Relaxed structures: Bi4Se3O4

The amount of Sn in Bi4Se3O4 was varied, by putting it in place of one Bi atom (site 1 of 3) in cells of 33, 22 and 11 atoms. In each cell the atoms and the lattice relaxed.

Bi4Se3O4 (Amm2), relaxed in vdW-DF3-opt2 (Quantum ESPRESSO):
{"group": "Amm2", "cell": {"a": 8.395, "b": 3.948, "c": 13.16}, "sites": [["Bi", "2a", 0, 0, 0.9978], ["Bi", "2b", 0.5, 0, 0.014], ["Bi", "4c", 0.2344, 0, 0.6889], ["O", "2a", 0, 0, 0.5845], ["O", "2b", 0.5, 0, 0.6141], ["O", "4c", 0.2416, 0, 0.0859], ["Se", "2a", 0, 0, 0.3043], ["Se", "4c", 0.3511, 0, 0.3533]]}

Bi4Se3O4 (Amm2), relaxed in HISS (our DFT code):
{"group": "Amm2", "cell": {"a": 8.307, "b": 3.883, "c": 13.299}, "sites": [["Bi", "2a", 0, 0, 0.0037], ["Bi", "2b", 0.5, 0, 0.0199], ["Bi", "4c", 0.2308, 0, 0.6899], ["O", "2a", 0, 0, 0.5837], ["O", "2b", 0.5, 0, 0.6117], ["O", "4c", 0.2394, 0, 0.0865], ["Se", "2a", 0, 0, 0.295], ["Se", "4c", 0.3564, 0, 0.352]]}

Sn substituting for Bi (site 1 of 3) in Bi4Se3O4 (Amm2), 8.33% Sn, spin-polarized, relaxed in r2SCAN (our DFT code):
{"group": "Amm2", "cell": {"a": 8.361, "b": 11.534, "c": 13.861}, "sites": [["Bi", "2b", 0.5, 0, 0.0238], ["Bi", "4c", 0.2265, 0, 0.688], ["Bi", "4d", 0, 0.17, 0.5048], ["Bi", "4e", 0.5, 0.1664, 0.5215], ["Bi", "8f", 0.2274, 0.1652, 0.1866], ["O", "2a", 0, 0, 0.5829], ["O", "2b", 0.5, 0, 0.612], ["O", "4c", 0.2454, 0, 0.091], ["O", "4d", 0, 0.165, 0.0872], ["O", "4e", 0.5, 0.1698, 0.1116], ["O", "8f", 0.2384, 0.1671, 0.5851], ["Se", "2a", 0, 0, 0.2949], ["Se", "4c", 0.3568, 0, 0.3545], ["Se", "4d", 0, 0.1676, 0.7883], ["Se", "8f", 0.3572, 0.1653, 0.8535], ["Sn", "2a", 0, 0, 0.004]]}

Sn substituting for Bi (site 1 of 3) in Bi4Se3O4 (Amm2), 8.33% Sn, spin-polarized, relaxed in PBEsol (our DFT code):
{"group": "Amm2", "cell": {"a": 8.268, "b": 11.601, "c": 13.439}, "sites": [["Bi", "2b", 0.5, 0, 0.0175], ["Bi", "4c", 0.231, 0, 0.6881], ["Bi", "4d", 0, 0.1694, 0.5003], ["Bi", "4e", 0.5, 0.1669, 0.5162], ["Bi", "8f", 0.2311, 0.1654, 0.1874], ["O", "2a", 0, 0, 0.5828], ["O", "2b", 0.5, 0, 0.6128], ["O", "4c", 0.244, 0, 0.0893], ["O", "4d", 0, 0.1644, 0.0853], ["O", "4e", 0.5, 0.1691, 0.1119], ["O", "8f", 0.2404, 0.1667, 0.5861], ["Se", "2a", 0, 0, 0.3041], ["Se", "4c", 0.3509, 0, 0.3536], ["Se", "4d", 0, 0.1687, 0.7995], ["Se", "8f", 0.3515, 0.166, 0.853], ["Sn", "2a", 0, 0, 0.001]]}

Sn substituting for Bi (site 1 of 3) in Bi4Se3O4 (Amm2), 12.5% Sn, spin-polarized, relaxed in r2SCAN (our DFT code):
22
Lattice="0 1.908 7.0215 0 -7.639 0.0019 8.3744 0 0" pbc="T T T"
Bi 0 -3.831 0.085
Sn 0 0.005 0.08
Bi 4.187 -3.811 0.318
Bi 4.187 -0.013 0.357
O 0 -5.732 1.243
O 1.998 -3.851 1.182
O 6.376 -3.851 1.182
O 0 -1.909 1.218
O 2.047 0.025 1.264
O 6.327 0.025 1.264
O 4.187 -1.934 1.539
O 4.187 -5.701 1.597
Bi 1.909 -5.738 2.59
Bi 6.465 -5.738 2.59
Bi 1.863 -1.895 2.642
Bi 6.512 -1.895 2.642
Se 0 -3.758 4.067
Se 0 -0.054 4.052
Se 3.004 -3.822 4.959
Se 5.37 -3.822 4.959
Se 3.002 -0.003 4.961
Se 5.372 -0.003 4.961

Sn substituting for Bi (site 1 of 3) in Bi4Se3O4 (Amm2), 12.5% Sn, spin-polarized, relaxed in PBEsol (our DFT code):
22
Lattice="0 1.9307 6.675 0 -7.7211 -0.0005 8.3 0 0" pbc="T T T"
Sn 0 0.007 0.024
Bi 4.15 -3.86 0.213
Bi 4.15 -0.003 0.219
O 0 -5.821 1.144
O 1.994 -3.877 1.143
O 6.306 -3.877 1.143
O 0 -1.899 1.118
O 2.008 0.016 1.159
O 6.292 0.016 1.159
O 4.15 -5.781 1.523
O 4.15 -1.939 1.494
Bi 1.925 -5.804 2.496
Bi 6.375 -5.804 2.496
Bi 1.911 -1.917 2.501
Bi 6.389 -1.917 2.501
Se 0 -3.817 4.061
Se 0 -0.043 4.063
Se 2.922 -3.852 4.701
Se 5.378 -3.852 4.701
Se 2.921 -0.006 4.711
Se 5.379 -0.006 4.711
Bi 0 -1.937 6.67

Sn substituting for Bi (site 1 of 3) in Bi4Se3O4 (Amm2), 25% Sn, relaxed in r2SCAN (our DFT code):
11
Lattice="0 3.9898 0 0 -1.9949 7.0958 7.8317 0 0" pbc="T T T"
Sn 0 0 0.135
Bi 3.916 0 0.176
O 0 1.995 1.266
O 1.943 0 1.36
O 5.889 0 1.36
O 3.916 1.995 1.378
Bi 1.855 1.995 2.574
Bi 5.977 1.995 2.574
Se 0 0 4.265
Se 2.618 0 5.022
Se 5.214 0 5.022

Sn substituting for Bi (site 1 of 3) in Bi4Se3O4 (Amm2), 25% Sn, relaxed in PBEsol (our DFT code):
11
Lattice="0 3.9816 0 0 -1.9908 6.969 7.7895 0 0" pbc="T T T"
Sn 0 0 0.08
Bi 3.895 0 0.134
O 0 1.991 1.214
O 1.927 0 1.333
O 5.863 0 1.333
O 3.895 1.991 1.367
Bi 1.845 1.991 2.535
Bi 5.944 1.991 2.535
Se 0 0 4.233
Se 2.579 0 4.958
Se 5.211 0 4.958

Sn substituting for Bi (site 1 of 3) in Bi4Se3O4 (Amm2), 25% Sn, relaxed in vdW-DF3-opt2 (Quantum ESPRESSO):
11
Lattice="0 4.0214 0 0 -2.0107 6.9953 7.8727 0 0" pbc="T T T"
Sn 0 0 0.071
Bi 3.936 0 0.137
O 0 2.011 1.22
O 1.953 0 1.339
O 5.92 0 1.339
O 3.936 2.011 1.378
Bi 1.869 2.011 2.545
Bi 6.004 2.011 2.545
Se 0 0 4.248
Se 2.609 0 4.977
Se 5.263 0 4.977

Sn substituting for Bi (site 1 of 3) in Bi4Se3O4 (Amm2), 25% Sn, relaxed in HSE06 (our DFT code):
11
Lattice="0 3.9586 0 0 -1.9793 7.0508 7.8639 0 0" pbc="T T T"
Sn 0 0 0.116
Bi 3.932 0 0.178
O 1.969 0 1.342
O 5.895 0 1.342
O 0 1.979 1.268
O 3.932 1.979 1.384
Bi 1.862 1.979 2.553
Bi 6.002 1.979 2.553
Se 0 0 4.365
Se 2.617 0 4.935
Se 5.247 0 4.935
